Relaxed structures from a DFT study of these cases:
- (cyclopentadienyl)tris(dimethylamido)hafnium adsorbed on a full inhibitor layer of 2,2,6,6-tetramethyl-3,5-heptanedione (enol) (bound by Hthd + NH2* → C11H19O2* + NH3; 1.7 per nm²) on amorphous Si3N4 with 4.3 NH2 and 4.3 NH per nm²
- the reaction N-H* + HfCp(NMe2)3 → N-Hf(C5H5)(NMe2)2* + HNMe2 (HfCp(NMe2)3 = (cyclopentadienyl)tris(dimethylamido)hafnium) at a full inhibitor layer of 2,2,6,6-tetramethyl-3,5-heptanedione (enol) (bound by Hthd + NH2* → C11H19O2* + NH3; 1.7 per nm²) on amorphous Si3N4 with 4.3 NH2 and 4.3 NH per nm²
- the reaction [C11H19O2]* + HfCp(NMe2)3 → NMe2* + [C11H19O2]Hf(C5H5)(NMe2)2 (HfCp(NMe2)3 = (cyclopentadienyl)tris(dimethylamido)hafnium) at a full inhibitor layer of 2,2,6,6-tetramethyl-3,5-heptanedione (enol) (bound by Hthd + NH2* → C11H19O2* + NH3; 1.7 per nm²) on amorphous Si3N4 with 4.3 NH2 and 4.3 NH per nm²
- (cyclopentadienyl)tris(dimethylamido)hafnium adsorbed on a full inhibitor layer of 2,2,6,6-tetramethyl-3,5-heptanedione (enol) (bound by Hthd + NH2* → C11H19O2* + NH3; 1.7 per nm²), less one molecule per cell, on amorphous Si3N4 with 4.3 NH2 and 4.3 NH per nm²
- the reaction N-H* + HfCp(NMe2)3 → N-Hf(C5H5)(NMe2)2* + HNMe2 (HfCp(NMe2)3 = (cyclopentadienyl)tris(dimethylamido)hafnium) at a full inhibitor layer of 2,2,6,6-tetramethyl-3,5-heptanedione (enol) (bound by Hthd + NH2* → C11H19O2* + NH3; 1.7 per nm²), less one molecule per cell, on amorphous Si3N4 with 4.3 NH2 and 4.3 NH per nm²
- the reaction [C11H19O2]* + HfCp(NMe2)3 → NMe2* + [C11H19O2]Hf(C5H5)(NMe2)2 (HfCp(NMe2)3 = (cyclopentadienyl)tris(dimethylamido)hafnium) at a full inhibitor layer of 2,2,6,6-tetramethyl-3,5-heptanedione (enol) (bound by Hthd + NH2* → C11H19O2* + NH3; 1.7 per nm²), less one molecule per cell, on amorphous Si3N4 with 4.3 NH2 and 4.3 NH per nm²

They can include metastable forms and reference structures, such as a clean host or a free molecule. Learned potentials proposed many of the starting structures, and made any amorphous part.

A slab (C22H68HfN48O2Si31), relaxed in r2SCAN+rVV10 with the first 39 atoms held:
172
Lattice="10.7284 0 0 0.5929 10.8538 0 0 0 30" pbc="T T F"
H 2.188 4.547 6
H 5.754 2.33 6.18
H 10.494 4.261 6.169
H 3.997 7.335 6.398
H 6.981 8.052 6.418
H 3.483 2.948 6.589
H 6.258 10.457 6.727
H 5.228 4.859 6.786
Si 1.007 4.577 6.898
H 1.956 8.568 7.009
H 10.335 1.802 7.178
N 3.734 6.919 7.282
Si 5.192 1.868 7.478
N 3.711 2.662 7.536
N 8.811 6.255 7.483
H 2.967 10.382 7.474
N 5.474 0.144 7.553
H 8.732 0.884 7.606
H 11.187 8.916 7.608
N 0.959 6.191 7.706
Si 7.428 7.49 7.714
N 8.138 0.096 7.828
Si 4.791 5.75 7.882
Si 2.231 7.385 7.867
N 10.335 8.554 8.019
N 1.193 3.546 8.275
Si 10.277 6.88 8.401
N 3.258 10.443 8.433
Si 10.619 2.415 8.501
N 6.178 6.616 8.522
Si 6.697 0.455 8.707
N 6.376 2.136 8.839
Si 2.889 3.427 8.774
Si 9.291 9.658 8.783
Si 8.696 4.95 8.914
N 7.897 8.588 8.904
N 9.094 3.269 8.985
N 3.942 4.813 9.137
N 2.371 7.853 9.543
Si 2.253 0.796 9.612
N 0.533 1.137 9.561
Si 3.472 9.261 9.64
Si 7.5 3.029 9.845
N 9.784 5.982 9.785
N 7.279 4.748 9.904
N 3.067 2.264 10.001
N 4.973 8.641 9.993
Si 6.621 8.932 10.006
Si 6.405 6.201 10.218
N 7.098 10.533 10.337
N 9.649 10.52 10.304
Si 3.924 5.073 10.827
N 3.394 10.564 10.813
Si 10.526 0.258 10.898
Si 2.005 7.063 11.111
N 4.998 6.27 11.229
N 6.928 7.644 11.153
N 2.308 5.33 11.286
Si 10.043 5.754 11.437
N 7.796 2.454 11.461
Si 8.428 10.29 11.487
Si 3.642 2.438 11.627
N 4.635 3.772 11.613
Si 4.792 7.945 11.633
N 0.959 9.669 11.614
N 10.514 4.111 11.756
N 0.415 7.032 11.754
N 3.084 8.01 12.14
N 4.715 1.245 12.236
N 10.48 1.355 12.27
Si 9.44 2.782 12.268
N 8.977 8.808 12.293
Si 4.327 10.697 12.278
Si 1.42 4.244 12.368
Si 10.644 8.545 12.409
Si 6.443 1.717 12.515
H 5.109 3.991 12.486
N 8.757 6.043 12.532
N 2.202 2.694 12.593
Si 7.9 7.499 12.562
N 5.221 9.285 12.705
Si 2.133 9.337 12.844
N 7.234 0.237 12.858
H 6.183 9.59 12.851
H 8.439 5.26 13.093
Si 1.255 1.376 13.225
N 2.897 10.819 13.329
H 7.756 0.146 13.729
N 6.269 2.812 13.806
N 9.093 3.241 13.907
N 0.858 8.761 13.867
N 1.277 4.876 13.977
H 1.001 5.85 14.018
N 6.99 7.433 14.009
H 7.085 3.312 14.139
H 9.897 3.74 14.287
H 6.267 8.091 14.256
H 8.936 2.433 14.505
H 5.589 2.61 14.521
H 2.099 4.746 14.551
H 0.963 8.086 14.609
H 5.137 5.695 14.685
O 0.867 1.743 14.798
H 7.445 7.043 14.82
H 3.374 2.201 14.887
O 9.125 0.466 15.005
H 4.169 4.269 15.087
C 4.471 5.263 15.445
H 3.829 0.6 15.474
H 3.574 5.885 15.497
C 3.557 1.61 15.786
H 7.062 5.051 15.924
H 7.61 9.875 15.867
H 6.796 0.761 16.031
C 1.067 1.184 15.994
C 9.466 0.303 16.173
H 4.398 2.05 16.329
H 1.774 3.689 16.382
H 1.365 7.166 16.379
H 6.382 3.523 16.494
H 2.935 7.97 16.51
C 0.098 0.481 16.634
C 7.637 10.703 16.58
C 2.34 1.606 16.714
C 6.423 4.604 16.702
N 5.109 5.203 16.746
C 2.091 7.589 17.092
H 4.982 9.013 17.121
C 2.073 3.041 17.208
H 7.127 7.423 17.236
H 9.491 8.7 17.234
C 9.005 10.825 17.243
H 6.874 10.532 17.341
H 0.317 0.168 17.642
H 1.6 8.45 17.573
H 3.227 10.505 17.618
H 2.972 3.459 17.666
H 6.936 4.717 17.664
H 8.133 2.067 17.774
C 2.655 0.703 17.909
H 1.269 3.045 17.948
N 2.504 6.58 18.041
C 5.333 8.494 18.001
C 9.376 9.517 17.952
H 0.619 5.634 18.058
C 6.471 7.656 18.061
H 3.656 0.931 18.28
C 8.369 1.119 18.264
Hf 4.463 6.148 18.422
H 10.309 9.605 18.511
H 1.958 0.85 18.737
H 5.241 3.109 18.703
H 8.588 9.241 18.655
H 9.319 1.237 18.789
C 1.353 6.065 18.755
H 7.592 0.918 19.007
H 0.835 6.859 19.317
C 4.755 8.542 19.293
C 6.594 7.178 19.382
H 1.648 5.281 19.454
H 3.868 9.091 19.57
C 4.925 3.33 19.725
N 4.369 4.662 19.816
H 7.359 6.509 19.751
H 4.185 2.571 20.017
C 5.53 7.723 20.144
H 5.798 3.2 20.386
C 3.893 4.935 21.156
H 3.442 5.93 21.218
H 5.351 7.545 21.193
H 3.122 4.21 21.457
H 4.7 4.884 21.905

A slab (C22H68HfN48O2Si31), relaxed in r2SCAN+rVV10 with the first 39 atoms held:
172
Lattice="10.7284 0 0 0.5929 10.8538 0 0 0 30" pbc="T T F"
H 2.188 4.547 6
H 5.754 2.33 6.18
H 10.494 4.261 6.169
H 3.997 7.335 6.398
H 6.981 8.052 6.418
H 3.483 2.948 6.589
H 6.258 10.457 6.727
H 5.228 4.859 6.786
Si 1.007 4.577 6.898
H 1.956 8.568 7.009
H 10.335 1.802 7.178
N 3.734 6.919 7.282
Si 5.192 1.868 7.478
N 3.711 2.662 7.536
N 8.811 6.255 7.483
H 2.967 10.382 7.474
N 5.474 0.144 7.553
H 8.732 0.884 7.606
H 11.187 8.916 7.608
N 0.959 6.191 7.706
Si 7.428 7.49 7.714
N 8.138 0.096 7.828
Si 4.791 5.75 7.882
Si 2.231 7.385 7.867
N 10.335 8.554 8.019
N 1.193 3.546 8.275
Si 10.277 6.88 8.401
N 3.258 10.443 8.433
Si 10.619 2.415 8.501
N 6.178 6.616 8.522
Si 6.697 0.455 8.707
N 6.376 2.136 8.839
Si 2.889 3.427 8.774
Si 9.291 9.658 8.783
Si 8.696 4.95 8.914
N 7.897 8.588 8.904
N 9.094 3.269 8.985
N 3.942 4.813 9.137
N 2.371 7.853 9.543
Si 2.253 0.796 9.612
N 0.532 1.136 9.56
Si 3.474 9.26 9.638
Si 7.5 3.029 9.845
N 9.784 5.984 9.785
N 7.278 4.748 9.903
N 3.061 2.267 10.006
N 4.975 8.64 9.992
Si 6.623 8.931 10.007
Si 6.406 6.2 10.218
N 7.097 10.533 10.339
N 9.647 10.516 10.305
Si 3.924 5.073 10.827
N 3.396 10.563 10.811
Si 10.524 0.257 10.896
Si 2.007 7.061 11.111
N 4.998 6.27 11.226
N 6.931 7.642 11.153
N 2.309 5.33 11.285
Si 10.049 5.753 11.436
N 7.797 2.458 11.46
Si 8.427 10.292 11.492
Si 3.636 2.44 11.635
N 4.629 3.772 11.618
Si 4.793 7.943 11.632
N 0.96 9.669 11.613
N 10.524 4.112 11.749
N 0.418 7.033 11.755
N 3.085 8.01 12.138
N 4.714 1.247 12.239
N 10.475 1.352 12.269
Si 9.444 2.788 12.262
N 8.976 8.81 12.302
Si 4.332 10.696 12.271
Si 1.425 4.247 12.375
Si 10.644 8.545 12.409
Si 6.441 1.727 12.519
H 5.104 3.993 12.491
N 8.767 6.043 12.535
N 2.195 2.69 12.606
Si 7.901 7.494 12.564
N 5.223 9.285 12.699
Si 2.137 9.337 12.839
N 7.234 0.246 12.859
H 6.184 9.586 12.857
H 8.44 5.259 13.09
Si 1.25 1.37 13.226
N 2.902 10.818 13.321
H 7.748 0.174 13.736
N 6.269 2.83 13.805
N 9.109 3.249 13.898
N 0.858 8.771 13.869
N 1.291 4.876 13.982
H 1.031 5.852 14.046
N 6.987 7.42 14.006
H 7.104 3.305 14.132
H 6.244 8.063 14.232
H 9.913 3.76 14.262
H 8.994 2.427 14.491
H 5.603 2.627 14.535
H 2.073 4.698 14.598
H 0.964 8.107 14.622
O 0.819 1.646 14.815
H 3.583 1.575 14.838
H 7.457 7.09 14.837
O 8.919 0.678 15.139
H 6.294 5.248 15.408
H 7.592 9.746 15.45
H 2.941 2.968 15.722
H 3.789 10.082 15.703
C 3.357 1.965 15.83
C 1.026 0.958 15.939
H 9.524 5.285 15.972
C 9.385 0.126 16.137
H 9.551 8.265 16.059
H 6.658 0.349 16.385
H 4.292 2.041 16.393
H 6.743 3.832 16.377
C 6.168 4.765 16.387
H 5.104 4.488 16.474
C 7.626 10.179 16.451
C 0.033 0.256 16.551
C 2.407 1.05 16.6
H 5.868 7.401 16.6
H 8.952 2.765 16.691
C 3.628 10.502 16.697
C 9.762 4.828 16.921
C 9.039 10.142 17.025
C 9.537 8.694 17.065
H 6.957 9.604 17.096
H 4.592 10.579 17.205
C 9.454 3.501 17.302
H 2.997 9.819 17.269
N 6.584 5.613 17.488
C 5.803 6.83 17.538
H 10.548 8.63 17.474
H 0.901 10.617 17.472
H 4.735 6.615 17.703
H 8.877 8.087 17.692
C 2.246 1.634 18.015
H 1.798 2.629 17.979
C 10.419 5.446 18.009
H 10.777 6.462 18.032
H 6.148 7.476 18.348
H 8.088 0.919 18.429
C 9.012 10.731 18.444
H 3.23 1.71 18.484
H 1.617 1.006 18.649
C 9.937 3.297 18.62
H 5.235 3.444 18.568
Hf 8.017 4.931 18.765
H 9.987 10.686 18.934
C 10.532 4.497 19.056
H 8.305 10.163 19.056
H 5.738 1.852 19.172
H 9.852 2.384 19.187
C 5.67 2.925 19.424
N 6.957 3.485 19.767
H 10.979 4.671 20.024
N 8.203 6.42 20.148
H 10.194 7.088 20.115
H 4.957 3.007 20.261
H 6.162 6.029 20.535
H 9.014 8.32 20.578
C 9.266 7.252 20.66
H 7.682 1.763 20.785
H 6.654 7.71 20.808
C 7.508 2.842 20.94
C 6.977 6.661 20.898
H 8.463 3.295 21.224
H 9.456 7.052 21.726
H 6.832 2.938 21.804
H 7.111 6.448 21.97

A slab (C11H45N45O2Si31), relaxed in r2SCAN+rVV10 with the first 39 atoms held:
134
Lattice="10.7284 0 0 0.5929 10.8538 0 0 0 27.5" pbc="T T F"
H 2.188 4.547 6
H 5.754 2.33 6.18
H 10.494 4.261 6.169
H 3.997 7.335 6.398
H 6.981 8.052 6.417
H 3.483 2.948 6.589
H 6.258 10.457 6.727
H 5.228 4.859 6.786
Si 1.007 4.577 6.898
H 1.956 8.568 7.009
H 10.335 1.802 7.178
N 3.734 6.919 7.282
Si 5.192 1.868 7.478
N 3.711 2.662 7.536
N 8.811 6.255 7.483
H 2.967 10.382 7.474
N 5.474 0.144 7.553
H 8.732 0.884 7.605
H 11.187 8.916 7.608
N 0.959 6.191 7.706
Si 7.428 7.49 7.714
N 8.138 0.096 7.828
Si 4.791 5.75 7.882
Si 2.231 7.385 7.867
N 10.335 8.554 8.019
N 1.193 3.546 8.275
Si 10.277 6.88 8.401
N 3.258 10.443 8.433
Si 10.619 2.415 8.501
N 6.178 6.616 8.522
Si 6.697 0.455 8.707
N 6.376 2.136 8.839
Si 2.889 3.427 8.774
Si 9.291 9.658 8.783
Si 8.696 4.95 8.914
N 7.897 8.588 8.904
N 9.094 3.269 8.985
N 3.942 4.813 9.137
N 2.371 7.853 9.543
Si 2.253 0.796 9.612
N 0.532 1.136 9.559
Si 3.472 9.261 9.639
Si 7.499 3.03 9.847
N 9.788 5.978 9.785
N 7.278 4.749 9.903
N 3.064 2.265 10.003
N 4.973 8.642 9.99
Si 6.621 8.933 10.004
Si 6.405 6.202 10.217
N 7.095 10.533 10.337
N 9.644 10.516 10.307
Si 3.924 5.074 10.826
N 3.393 10.564 10.814
Si 10.522 0.259 10.895
Si 2.005 7.063 11.109
N 6.93 7.644 11.15
N 4.997 6.272 11.224
N 2.307 5.33 11.281
Si 10.045 5.756 11.438
N 7.794 2.466 11.468
Si 8.423 10.293 11.492
Si 3.639 2.44 11.63
N 4.63 3.775 11.618
Si 4.793 7.946 11.63
N 0.956 9.673 11.614
N 10.518 4.117 11.777
N 0.414 7.036 11.75
N 3.085 8.011 12.135
N 4.716 1.25 12.239
N 10.474 1.354 12.266
Si 9.439 2.783 12.277
N 8.971 8.811 12.311
Si 4.33 10.701 12.278
Si 1.427 4.248 12.374
Si 10.642 8.547 12.407
Si 6.439 1.732 12.529
H 5.099 3.997 12.493
N 8.76 6.044 12.533
N 2.198 2.692 12.598
Si 7.892 7.493 12.565
N 5.222 9.288 12.699
Si 2.137 9.339 12.836
N 7.234 0.249 12.86
H 6.183 9.589 12.856
H 8.433 5.26 13.086
Si 1.248 1.373 13.222
N 2.897 10.822 13.327
H 7.757 0.159 13.731
N 6.261 2.829 13.824
N 9.099 3.218 13.921
N 0.866 8.76 13.864
N 1.331 4.885 13.987
H 1.01 5.846 14.031
N 6.963 7.399 13.995
H 7.098 3.294 14.161
H 6.229 8.042 14.243
H 9.886 3.743 14.299
H 8.982 2.4 14.516
H 2.196 4.813 14.509
H 5.606 2.596 14.554
H 0.99 8.071 14.59
O 0.821 1.704 14.798
H 7.387 6.974 14.805
H 3.316 2.322 14.943
O 9.032 0.488 15.079
H 3.824 0.705 15.443
H 7.66 9.735 15.453
H 9.588 8.153 15.62
C 3.507 1.684 15.808
C 1.048 1.082 15.959
C 10.122 10.81 16.068
H 4.324 2.123 16.389
H 1.598 3.624 16.382
C 0.153 0.227 16.52
C 7.796 9.993 16.503
H 6.845 0.161 16.647
C 2.277 1.576 16.715
C 9.728 8.417 16.67
H 10.784 8.287 16.923
C 9.259 9.857 16.924
H 7.178 9.321 17.105
C 1.903 2.988 17.214
H 9.143 7.727 17.285
H 1.037 10.635 17.457
H 3.406 10.517 17.607
H 2.765 3.44 17.711
C 2.631 0.695 17.914
H 1.078 2.937 17.929
H 3.543 1.075 18.378
C 9.387 10.186 18.418
H 8.603 0.391 18.61
H 1.849 0.703 18.675
H 10.372 9.94 18.817
H 8.651 9.604 18.979

A slab (C11H45N45O2Si31), relaxed in r2SCAN+rVV10 with the first 39 atoms held:
134
Lattice="10.7284 0 0 0.5929 10.8538 0 0 0 27.5" pbc="T T F"
H 2.188 4.547 6
H 5.754 2.33 6.18
H 10.494 4.261 6.169
H 3.997 7.335 6.398
H 6.981 8.052 6.417
H 3.483 2.948 6.589
H 6.258 10.457 6.727
H 5.228 4.859 6.786
Si 1.007 4.577 6.898
H 1.956 8.568 7.009
H 10.335 1.802 7.178
N 3.734 6.919 7.282
Si 5.192 1.868 7.478
N 3.711 2.662 7.536
N 8.811 6.255 7.483
H 2.967 10.382 7.474
N 5.474 0.144 7.553
H 8.732 0.884 7.605
H 11.187 8.916 7.608
N 0.959 6.191 7.706
Si 7.428 7.49 7.714
N 8.138 0.096 7.828
Si 4.791 5.75 7.882
Si 2.231 7.385 7.867
N 10.335 8.554 8.019
N 1.193 3.546 8.275
Si 10.277 6.88 8.401
N 3.258 10.443 8.433
Si 10.619 2.415 8.501
N 6.178 6.616 8.522
Si 6.697 0.455 8.707
N 6.376 2.136 8.839
Si 2.889 3.427 8.774
Si 9.291 9.658 8.783
Si 8.696 4.95 8.914
N 7.897 8.588 8.904
N 9.094 3.269 8.985
N 3.942 4.813 9.137
N 2.371 7.853 9.543
Si 2.252 0.796 9.612
N 0.532 1.136 9.559
Si 3.472 9.261 9.639
Si 7.499 3.03 9.847
N 9.788 5.978 9.785
N 7.278 4.749 9.903
N 3.063 2.265 10.004
N 4.974 8.642 9.99
Si 6.621 8.933 10.005
Si 6.405 6.202 10.217
N 7.096 10.533 10.338
N 9.643 10.516 10.307
Si 3.923 5.075 10.826
N 3.393 10.564 10.814
Si 10.521 0.259 10.895
Si 2.005 7.064 11.109
N 6.931 7.644 11.15
N 4.997 6.272 11.224
N 2.307 5.331 11.281
Si 10.045 5.755 11.438
N 7.794 2.466 11.468
Si 8.422 10.292 11.493
Si 3.639 2.44 11.63
N 4.63 3.775 11.618
Si 4.793 7.946 11.631
N 0.956 9.673 11.615
N 10.518 4.117 11.777
N 0.414 7.037 11.751
N 3.084 8.011 12.136
N 4.715 1.25 12.24
N 10.474 1.354 12.266
Si 9.439 2.783 12.276
N 8.97 8.811 12.312
Si 4.329 10.701 12.278
Si 1.427 4.248 12.374
Si 10.642 8.547 12.408
Si 6.439 1.732 12.529
H 5.1 3.997 12.493
N 8.761 6.044 12.533
N 2.198 2.692 12.598
Si 7.892 7.492 12.565
N 5.221 9.288 12.699
Si 2.137 9.339 12.837
N 7.234 0.249 12.861
H 6.182 9.589 12.857
H 8.431 5.259 13.084
Si 1.248 1.374 13.221
N 2.897 10.822 13.328
H 7.754 0.158 13.733
N 6.262 2.83 13.823
N 9.099 3.218 13.921
N 0.865 8.76 13.865
N 1.33 4.888 13.986
H 1.007 5.848 14.025
N 6.96 7.395 13.993
H 7.098 3.294 14.161
H 6.225 8.038 14.238
H 9.885 3.744 14.298
H 8.982 2.4 14.515
H 2.197 4.823 14.505
H 5.604 2.599 14.552
H 0.991 8.068 14.589
O 0.819 1.706 14.796
H 7.385 6.974 14.804
H 3.324 2.307 14.935
O 9.028 0.489 15.085
H 7.704 9.659 15.436
H 3.817 0.692 15.457
H 9.655 8.117 15.684
C 3.508 1.678 15.808
C 1.047 1.09 15.959
C 10.125 10.809 16.069
H 1.604 3.635 16.349
H 4.326 2.117 16.386
C 0.155 0.231 16.52
C 7.814 9.942 16.482
H 6.834 0.103 16.597
C 2.274 1.59 16.712
C 9.78 8.42 16.726
C 9.271 9.853 16.93
H 10.837 8.326 16.989
H 7.202 9.267 17.087
C 1.904 3.009 17.19
H 9.21 7.733 17.359
H 1.041 10.641 17.457
H 3.397 10.542 17.628
H 2.767 3.465 17.683
C 2.619 0.723 17.923
H 1.078 2.973 17.903
H 3.528 1.109 18.39
C 9.365 10.227 18.417
H 8.538 0.428 18.576
H 1.832 0.739 18.678
H 10.352 10.029 18.836
H 8.644 9.632 18.983

A slab (C22H68HfN48O2Si31), relaxed in r2SCAN+rVV10 with the first 39 atoms held:
172
Lattice="10.7284 0 0 0.5929 10.8538 0 0 0 30" pbc="T T F"
H 2.188 4.547 6
H 5.754 2.33 6.18
H 10.494 4.261 6.169
H 3.997 7.335 6.398
H 6.981 8.052 6.417
H 3.483 2.948 6.589
H 6.258 10.457 6.727
H 5.228 4.859 6.786
Si 1.007 4.577 6.898
H 1.956 8.568 7.009
H 10.335 1.802 7.178
N 3.734 6.919 7.282
Si 5.192 1.868 7.478
N 3.711 2.662 7.536
N 8.811 6.255 7.483
H 2.967 10.382 7.474
N 5.474 0.144 7.553
H 8.732 0.884 7.606
H 11.187 8.916 7.608
N 0.959 6.191 7.706
Si 7.428 7.49 7.714
N 8.138 0.096 7.828
Si 4.791 5.75 7.882
Si 2.231 7.385 7.867
N 10.335 8.554 8.019
N 1.193 3.546 8.275
Si 10.277 6.88 8.401
N 3.258 10.443 8.433
Si 10.619 2.415 8.501
N 6.178 6.616 8.522
Si 6.697 0.455 8.707
N 6.376 2.136 8.839
Si 2.889 3.427 8.774
Si 9.291 9.658 8.783
Si 8.696 4.95 8.914
N 7.897 8.588 8.904
N 9.094 3.269 8.985
N 3.942 4.813 9.137
N 2.371 7.853 9.543
Si 2.257 0.792 9.608
N 0.541 1.145 9.559
Si 3.483 9.255 9.632
Si 7.499 3.029 9.839
N 9.769 5.992 9.794
N 7.283 4.75 9.911
N 3.069 2.259 9.994
N 4.984 8.628 9.978
Si 6.633 8.931 10.035
Si 6.423 6.211 10.233
N 7.109 10.54 10.342
N 9.658 10.534 10.289
Si 3.926 5.074 10.823
N 3.399 10.554 10.805
Si 10.53 0.269 10.887
Si 1.999 7.055 11.1
N 5.007 6.262 11.238
N 6.931 7.652 11.209
N 2.304 5.325 11.263
N 7.796 2.439 11.443
Si 10 5.78 11.456
Si 8.45 10.294 11.481
Si 3.635 2.441 11.618
N 4.627 3.772 11.607
Si 4.796 7.94 11.622
N 0.979 9.683 11.592
N 10.485 4.137 11.786
N 0.412 7.028 11.754
N 3.079 7.995 12.126
N 4.712 1.246 12.209
N 10.469 1.359 12.267
Si 9.422 2.78 12.255
N 9.02 8.826 12.257
Si 4.336 10.705 12.257
Si 1.411 4.257 12.351
Si 10.673 8.556 12.381
Si 6.436 1.679 12.477
H 5.112 3.965 12.478
N 2.185 2.703 12.57
N 8.719 6.082 12.582
N 5.191 9.291 12.646
Si 7.905 7.587 12.677
Si 2.159 9.352 12.816
N 7.264 0.232 12.859
H 6.077 9.425 13.108
Si 1.252 1.389 13.22
H 8.483 5.296 13.181
N 2.904 10.844 13.317
H 7.779 0.193 13.734
H 6.18 5.448 13.664
N 6.264 2.754 13.756
N 0.891 8.769 13.844
N 9.062 3.235 13.897
H 0.972 5.875 13.946
N 1.32 4.921 13.958
H 7.061 3.289 14.057
N 7.254 7.899 14.229
H 9.905 3.657 14.283
H 5.526 2.677 14.432
H 2.214 4.937 14.439
H 7.46 8.887 14.4
H 8.85 2.426 14.478
H 4.082 6.8 14.555
H 1.032 8.068 14.556
C 5.828 5.441 14.683
O 0.744 1.733 14.757
H 3.084 3.077 14.897
H 4.783 8.932 14.89
H 9.173 6.797 14.968
H 3.524 1.404 15.214
C 4.712 6.156 15.154
H 9.619 8.893 15.29
O 8.845 0.686 15.459
C 3.313 2.365 15.687
H 7.315 4.169 15.749
C 6.42 4.771 15.776
H 4.758 10.453 15.764
C 4.695 9.363 15.884
H 9.806 4.955 16.021
N 9.141 6.938 15.974
C 0.878 1.742 16.071
H 4.21 2.708 16.207
C 9.616 8.327 16.217
H 6.643 1.967 16.257
Hf 6.777 7.177 16.27
H 3.679 9.146 16.269
H 1.607 4.347 16.486
C 4.603 5.923 16.548
C 9.203 1.106 16.561
C 9.944 5.872 16.594
H 11.01 6.122 16.579
H 10.632 8.336 16.622
H 6.572 0.256 16.668
C 2.175 2.258 16.699
N 5.729 8.876 16.773
C 10.565 1.438 16.897
C 5.65 5.049 16.926
H 8.966 8.844 16.924
C 6.766 1.252 17.071
H 3.851 6.344 17.199
C 1.907 3.659 17.276
H 2.688 0.3 17.509
H 8.327 3.532 17.531
H 9.635 5.688 17.618
C 8.16 1.352 17.675
H 2.823 4.037 17.736
C 2.603 1.332 17.845
H 6.02 1.472 17.839
H 10.761 1.592 17.947
H 5.852 4.678 17.916
H 1.12 3.635 18.033
H 5.415 10.528 18.033
C 5.529 9.442 18.091
H 3.577 1.655 18.219
C 8.348 2.748 18.29
N 7.418 7.062 18.31
H 8.703 10.152 18.407
H 9.475 7.594 18.478
H 4.608 9.057 18.566
H 1.905 1.362 18.683
H 6.371 9.222 18.742
C 8.33 0.299 18.779
H 9.285 2.842 18.839
H 5.395 6.713 18.881
H 7.533 2.942 18.993
C 8.618 7.314 19.082
H 9.34 0.298 19.195
C 6.398 6.737 19.301
H 7.63 0.508 19.593
H 8.912 6.432 19.679
H 6.595 5.763 19.782
H 8.458 8.128 19.809
H 6.379 7.483 20.11
